Relaxed crystal structures

Tb3ThN4 (Cmmm), relaxed in r2SCAN:
{"group": "Cmmm", "cell": {"a": 7.061, "b": 9.97, "c": 3.538}, "sites": [["Tb", "2a", 0, 0, 0], ["Tb", "4f", 0.25, 0.25, 0.5], ["Th", "2b", 0.5, 0, 0], ["N", "4h", 0.2489, 0, 0.5], ["N", "4i", 0, 0.2507, 0]]}

Dy3HfN4 (Cmmm), relaxed in r2SCAN:
{"group": "Cmmm", "cell": {"a": 6.781, "b": 9.546, "c": 3.371}, "sites": [["Dy", "2a", 0, 0, 0], ["Dy", "4f", 0.25, 0.25, 0.5], ["Hf", "2b", 0.5, 0, 0], ["N", "4h", 0.2669, 0, 0.5], ["N", "4i", 0, 0.2605, 0]]}
